Relaxed structures: In0.5Ga0.5As/In0.3125Al0.25Ga0.4375As0.75Sb0.25 on InP(001)

Each layer is strained to the substrate's lattice, and an alloy is one quasirandom cell.

Bulk In0.3125Al0.25Ga0.4375As0.75Sb0.25, strained in its (001) plane (4 Al, 12 As, 7 Ga, 5 In and 4 Sb atoms), relaxed in r2SCAN+rVV10:
32
Lattice="8.3226 0 0 0 8.3226 0 0 0 11.8576" pbc="T T T"
In 0.069 4.157 0.619
Al 4.072 4.171 0.586
Ga 4.154 0 0.668
Ga 8.317 0.017 0.671
As 2.085 8.302 2.012
As 6.218 0.06 2.115
As 2.2 4.189 2.086
Sb 6.121 4.089 2.19
In 2.195 2.064 3.564
Ga 6.11 1.972 3.699
In 2.124 6.262 3.655
In 6.209 6.333 3.794
Sb 8.274 2.147 5.149
As 0.058 6.152 5.248
As 4.187 2.047 5.266
As 4.107 6.263 5.366
Ga 4.075 0.016 6.694
Al 4.075 4.141 6.677
Al 0.108 4.231 6.751
In 0.111 8.255 6.761
As 2.108 4.163 8.218
Sb 6.236 4.175 8.225
As 2.212 8.321 8.271
Sb 6.142 8.317 8.267
Ga 2.114 2.058 9.626
Al 2.123 6.263 9.641
Ga 6.213 2.083 9.788
Ga 6.196 6.246 9.804
As 0.037 1.98 11.022
As 0.023 6.355 11.032
As 4.118 2.079 11.122
As 4.124 6.253 11.132

A superlattice of the two layers (5 Al, 42 As, 22 Ga, 21 In and 6 Sb atoms), relaxed in r2SCAN:
96
Lattice="8.3226 0 0 0 8.3226 0 0 0 35.3341" pbc="T T T"
Ga 4.213 4.162 0.612
Ga 8.289 4.238 0.68
Ga 4.196 8.315 0.709
In 0.001 8.245 0.813
As 2.106 4.152 1.946
As 6.23 4.256 2.075
As 2.233 0.009 2.154
As 6.121 8.221 2.23
In 2.132 2.144 3.628
In 6.21 2.122 3.624
In 2.146 6.179 3.609
Ga 6.183 6.192 3.606
As 8.219 6.231 4.977
As 0.008 2.078 5.126
As 4.275 6.127 5.146
As 4.172 2.197 5.254
In 8.287 4.202 6.621
In 4.196 8.291 6.644
In 8.279 8.269 6.624
Ga 4.206 4.198 6.651
As 2.182 4.268 8.031
As 6.145 4.165 8.146
As 2.071 8.214 8.156
As 6.242 0.006 8.271
In 2.108 2.122 9.546
Ga 2.114 6.196 9.534
Ga 6.208 6.203 9.548
Ga 6.202 2.131 9.567
As 8.321 6.123 10.841
As 4.161 6.223 10.947
As 8.213 2.209 10.956
As 4.259 2.098 11.064
Ga 4.199 8.282 12.329
In 8.274 8.29 12.311
Ga 4.18 4.202 12.396
Ga 8.281 4.208 12.375
As 2.062 4.175 13.707
As 2.174 8.316 13.674
As 6.236 4.279 13.806
As 6.135 8.215 13.818
In 2.107 2.051 15.245
In 6.198 2.079 15.258
In 2.087 6.278 15.279
Ga 6.203 6.257 15.287
As 8.202 6.361 16.724
As 8.316 1.963 16.768
As 4.25 6.259 16.783
As 4.148 2.065 16.87
Al 4.111 4.187 18.11
Ga 8.258 0.001 18.234
In 0.011 4.167 18.166
Ga 4.191 8.299 18.217
As 2.079 8.273 19.509
As 2.194 4.208 19.563
As 6.205 0.053 19.709
Sb 6.101 4.087 19.774
In 2.188 2.065 21.036
In 2.123 6.252 21.174
Ga 6.095 1.968 21.265
In 6.205 6.326 21.366
Sb 8.287 2.149 22.662
As 4.153 2.047 22.786
As 0.07 6.15 22.78
As 4.09 6.26 22.9
Ga 4.063 0.018 24.215
Al 4.065 4.138 24.198
Al 0.114 4.226 24.269
In 0.119 8.259 24.279
As 2.107 4.163 25.731
Sb 6.234 4.172 25.73
As 2.21 8.319 25.791
Sb 6.141 8.317 25.776
Ga 2.116 2.062 27.127
Al 2.122 6.259 27.146
Ga 6.214 2.084 27.294
Ga 6.196 6.242 27.313
As 0.047 1.988 28.514
As 0.033 6.351 28.534
As 4.113 2.083 28.619
As 4.115 6.25 28.635
Al 4.06 4.168 29.944
Ga 0.014 0.025 30.01
Ga 4.145 0.005 30.017
In 0.094 4.155 29.98
As 6.229 0.068 31.408
As 2.088 8.316 31.383
Sb 6.13 4.086 31.507
As 2.208 4.175 31.477
Ga 6.128 1.961 32.989
In 2.213 2.057 32.98
In 2.129 6.269 33.022
In 6.23 6.348 33.066
Sb 8.235 2.12 34.497
As 4.274 2.026 34.603
As 0.027 6.19 34.567
As 4.168 6.284 34.657
